Relaxed structures: Cmcm CaSO4(001) on P63mc AlN(10-10)

3 cells of CaSO4(001) on 4 of AlN(10-10), with [010] along [1-210]; the film is strained by +0.4% and −4.5% in the plane and +0.6% along its normal. The learned potential PET-MAD placed the film on the substrate, for up to three pairs of terminations. DFT then relaxed up to 6 Å on each side of the interface, with the rest of the substrate held and the rest of the film rigid, and the same atoms of each slab alone.

The interface (56 Al, 18 Ca, 56 N, 72 O and 18 S atoms), relaxed in r2SCAN+rVV10:
220
Lattice="-6.2031 0 0 -3.1016 -9.9436 0 0 0 51.84" pbc="T T F"
N -6.205 -6.856 6.694
N -3.103 -6.856 6.694
N -6.205 -1.884 6.694
N -3.103 -1.884 6.694
Al -6.206 -5.106 6.891
Al -3.104 -5.106 6.891
Al -6.206 -0.134 6.891
Al -3.104 -0.134 6.891
N -7.757 -9.339 7.524
N -4.655 -9.339 7.524
Al -7.755 -7.439 7.461
Al -4.653 -7.439 7.461
N -4.655 -4.367 7.524
N -1.553 -4.367 7.524
Al -4.653 -2.468 7.461
Al -1.552 -2.468 7.461
N -7.755 -6.879 9.334
N -4.654 -6.879 9.334
N -4.654 -1.907 9.334
N -1.552 -1.907 9.334
Al -7.755 -4.994 9.37
Al -4.654 -4.994 9.37
Al -4.654 -0.023 9.37
Al -1.552 -0.023 9.37
N -6.205 -9.357 10.22
N -3.103 -9.357 10.22
Al -6.204 -7.454 10.216
Al -3.103 -7.454 10.216
N -6.205 -4.386 10.22
N -3.103 -4.386 10.22
Al -6.204 -2.482 10.216
Al -3.103 -2.482 10.216
N -6.203 -6.878 12.015
N -3.102 -6.878 12.015
Al -6.203 -4.98 12.015
Al -3.102 -4.98 12.015
N -6.203 -1.906 12.015
N -3.102 -1.906 12.015
Al -6.203 -0.008 12.015
Al -3.102 -0.008 12.015
N -7.754 -9.364 12.91
N -4.652 -9.364 12.91
Al -7.754 -7.466 12.91
Al -4.652 -7.466 12.91
N -4.652 -4.392 12.91
N -1.551 -4.392 12.91
Al -4.652 -2.494 12.91
Al -1.551 -2.494 12.91
N -7.754 -6.878 14.701
N -4.652 -6.878 14.701
Al -7.754 -4.98 14.701
Al -4.652 -4.98 14.701
N -4.652 -1.906 14.701
N -1.551 -1.906 14.701
Al -4.652 -0.008 14.701
Al -1.551 -0.008 14.701
N -6.203 -9.364 15.596
N -3.102 -9.364 15.596
Al -6.203 -7.466 15.596
Al -3.102 -7.466 15.596
N -6.203 -4.392 15.596
N -3.102 -4.392 15.596
Al -6.203 -2.494 15.596
Al -3.102 -2.494 15.596
N -6.203 -6.878 17.387
N -3.102 -6.878 17.387
Al -6.203 -4.98 17.387
Al -3.102 -4.98 17.387
N -6.203 -1.906 17.387
N -3.102 -1.906 17.387
Al -6.203 -0.008 17.387
Al -3.102 -0.008 17.387
N -7.754 -9.364 18.282
N -4.652 -9.364 18.282
Al -7.754 -7.466 18.282
Al -4.652 -7.466 18.282
N -4.652 -4.392 18.282
N -1.551 -4.392 18.282
Al -4.652 -2.494 18.282
Al -1.551 -2.494 18.282
N -7.759 -6.861 20.044
Al -4.647 -9.941 20.092
N -4.66 -6.878 20.092
Al -4.65 -4.961 20.11
Al -1.551 -4.96 20.07
N -4.65 -1.917 20.081
N -1.548 -1.895 20.089
Al -4.651 -0.021 20.073
Al -6.244 -7.475 20.919
Al -3.076 -7.478 20.914
N -6.219 -9.364 20.961
N -3.078 -9.368 20.974
N -6.226 -4.386 20.97
N -3.074 -4.387 20.977
Al -6.202 -2.498 20.972
Al -3.098 -2.502 20.968
N -6.302 -6.855 22.745
N -3.043 -6.856 22.716
Al -9.267 -9.93 22.839
Al -6.215 -9.929 22.806
Al -3.037 -4.951 22.835
Al -6.254 -4.949 22.818
N -6.163 -1.888 22.806
N -3.132 -1.893 22.795
Al -4.67 -7.51 23.212
N -4.649 -9.248 23.503
N -4.651 -4.519 23.496
Al -4.647 -2.729 23.534
Al -1.55 -2.447 23.541
Al -7.786 -7.613 23.558
N -7.723 -9.419 23.744
N -1.526 -4.253 23.768
O -8.166 -7.004 25.309
O -1.684 -1.393 25.345
O -4.706 -2.748 25.468
O -3.371 -9.422 26.169
O -3.42 -4.798 26.191
Ca -4.204 -0.439 26.17
Ca -7.288 -3.785 26.333
O -6.387 -8.24 26.418
S -7.249 -7.06 26.493
Ca -4.143 -7.118 26.514
O -6.347 -5.904 26.488
S -1.05 -0.683 26.529
S -4.086 -3.556 26.614
O -6.344 -1.655 27.124
O -3.097 -2.649 27.171
O -2.117 -0.289 27.457
O -8.156 -7.08 27.648
O -5.159 -3.875 27.558
O -4.461 -0.482 28.749
O -4.48 -7.165 28.754
O -1.357 -3.94 28.764
O -3.146 -9.299 29.944
O -6.24 -8.345 29.944
S -2.239 -3.879 29.938
Ca -5.356 -3.833 29.945
O -3.122 -2.694 29.949
O -6.235 -1.702 29.944
Ca -2.253 -0.556 29.893
S -5.336 -0.527 29.929
S -5.351 -7.17 29.951
Ca -2.242 -7.17 29.998
O -6.236 -5.992 29.957
O -3.158 -5.042 29.959
O -4.468 -7.177 31.127
O -1.366 -3.862 31.127
O -4.468 -0.547 31.127
O -8.117 -7.163 32.271
O -5.016 -3.848 32.271
O -1.914 -0.533 32.271
O -3.253 -9.282 33.453
O -6.354 -8.324 33.451
S -7.243 -7.147 33.452
Ca -4.15 -7.147 33.452
O -6.354 -5.967 33.453
O -3.252 -5.009 33.451
Ca -7.251 -3.832 33.452
S -4.141 -3.833 33.452
O -3.253 -2.653 33.453
O -6.354 -1.695 33.451
Ca -4.15 -0.518 33.452
S -1.04 -0.518 33.452
O -8.115 -7.16 34.635
O -5.013 -3.845 34.635
O -1.912 -0.531 34.635
O -4.469 -7.176 35.776
O -1.367 -3.862 35.776
O -4.469 -0.547 35.776
O -3.132 -9.327 36.959
O -6.23 -8.369 36.963
Ca -8.436 -7.191 36.961
S -5.342 -7.188 36.959
O -6.234 -6.013 36.959
O -3.128 -5.055 36.963
Ca -5.335 -3.876 36.961
S -2.24 -3.873 36.959
O -3.132 -2.698 36.959
O -6.23 -1.74 36.963
S -5.342 -0.559 36.959
Ca -2.233 -0.562 36.961
O -4.468 -7.177 38.142
O -1.366 -3.862 38.142
O -4.468 -0.547 38.142
O -8.117 -7.163 39.286
O -5.016 -3.848 39.286
O -1.914 -0.533 39.286
O -3.241 -9.301 40.458
O -6.343 -8.339 40.456
S -7.233 -7.163 40.464
Ca -4.145 -7.164 40.473
O -6.342 -5.987 40.458
O -3.241 -5.025 40.456
Ca -7.246 -3.849 40.473
S -4.131 -3.849 40.464
O -3.241 -2.672 40.458
O -6.343 -1.71 40.456
Ca -4.145 -0.534 40.473
S -1.03 -0.534 40.464
O -8.097 -7.164 41.659
O -4.996 -3.849 41.659
O -1.894 -0.534 41.659
O -4.498 -7.166 42.77
O -1.397 -3.851 42.77
O -4.498 -0.537 42.77
Ca -2.254 -7.169 43.933
Ca -5.356 -3.855 43.933
Ca -2.254 -0.54 43.933
O -3.122 -9.313 44.034
O -6.221 -8.339 44.033
S -5.307 -7.168 44.017
O -6.224 -5.998 44.034
O -3.119 -5.025 44.033
S -2.205 -3.853 44.017
O -3.122 -2.684 44.034
O -6.221 -1.71 44.033
S -5.307 -0.539 44.017
O -4.397 -7.166 45.156
O -1.296 -3.852 45.156
O -4.397 -0.537 45.156

The strained slab of Cmcm CaSO4(001) alone (18 Ca, 72 O and 18 S atoms), relaxed in r2SCAN+rVV10:
108
Lattice="-6.2031 0 0 -3.1016 -9.9436 0 0 0 33.6" pbc="T T F"
O -8.204 -7.176 6.848
O -5.102 -3.861 6.848
O -2 -0.547 6.848
O -3.28 -9.318 7.976
O -6.381 -8.347 7.977
S -7.298 -7.175 7.989
O -6.381 -6.004 7.976
O -3.28 -5.032 7.976
S -4.196 -3.861 7.989
O -3.28 -2.689 7.976
O -6.381 -1.718 7.977
S -1.095 -0.546 7.989
Ca -4.147 -7.175 8.078
Ca -7.248 -3.861 8.078
Ca -4.147 -0.546 8.078
O -8.109 -7.175 9.234
O -5.007 -3.86 9.234
O -1.906 -0.546 9.234
O -4.491 -7.173 10.35
O -1.389 -3.859 10.35
O -4.491 -0.544 10.35
O -3.147 -9.309 11.547
O -6.251 -8.349 11.546
S -5.359 -7.172 11.542
Ca -2.244 -7.171 11.537
O -6.248 -5.994 11.547
O -3.149 -5.034 11.546
Ca -5.345 -3.856 11.537
S -2.257 -3.858 11.542
O -3.147 -2.679 11.547
O -6.251 -1.72 11.546
S -5.359 -0.543 11.542
Ca -2.244 -0.542 11.537
O -4.476 -7.173 12.721
O -1.375 -3.858 12.721
O -4.476 -0.544 12.721
O -8.126 -7.159 13.865
O -5.024 -3.844 13.865
O -1.923 -0.53 13.865
O -3.261 -9.278 15.047
O -6.362 -8.32 15.045
S -7.251 -7.143 15.046
Ca -4.158 -7.143 15.046
O -6.363 -5.964 15.047
O -3.261 -5.005 15.045
Ca -7.26 -3.829 15.046
S -4.15 -3.829 15.046
O -3.261 -2.649 15.047
O -6.362 -1.691 15.045
Ca -4.158 -0.514 15.046
S -1.048 -0.514 15.046
O -8.123 -7.156 16.229
O -5.022 -3.841 16.229
O -1.92 -0.527 16.229
O -4.478 -7.172 17.371
O -1.376 -3.858 17.371
O -4.478 -0.543 17.371
O -3.141 -9.324 18.553
O -6.238 -8.365 18.558
S -5.35 -7.184 18.554
Ca -2.242 -7.187 18.555
O -6.242 -6.009 18.553
O -3.137 -5.051 18.558
Ca -5.343 -3.872 18.555
S -2.249 -3.869 18.554
O -3.141 -2.695 18.553
O -6.238 -1.736 18.558
S -5.35 -0.555 18.554
Ca -2.242 -0.558 18.555
O -4.476 -7.173 19.736
O -1.375 -3.858 19.736
O -4.476 -0.544 19.736
O -8.126 -7.159 20.88
O -5.024 -3.844 20.88
O -1.923 -0.53 20.88
O -3.249 -9.298 22.052
O -6.351 -8.336 22.05
S -7.241 -7.159 22.058
Ca -4.153 -7.16 22.067
O -6.351 -5.983 22.052
O -3.25 -5.021 22.05
Ca -7.255 -3.845 22.067
S -4.14 -3.845 22.058
O -3.249 -2.668 22.052
O -6.351 -1.706 22.05
Ca -4.153 -0.531 22.067
S -1.038 -0.53 22.058
O -8.106 -7.16 23.253
O -5.004 -3.845 23.253
O -1.903 -0.531 23.253
O -4.507 -7.162 24.365
O -1.405 -3.847 24.365
O -4.507 -0.533 24.365
Ca -2.263 -7.165 25.527
Ca -5.364 -3.851 25.527
Ca -2.263 -0.536 25.527
O -3.131 -9.309 25.628
O -6.229 -8.336 25.628
S -5.316 -7.164 25.612
O -6.232 -5.995 25.628
O -3.128 -5.021 25.628
S -2.214 -3.849 25.612
O -3.131 -2.68 25.628
O -6.229 -1.706 25.628
S -5.316 -0.535 25.612
O -4.405 -7.162 26.751
O -1.304 -3.848 26.751
O -4.406 -0.533 26.751
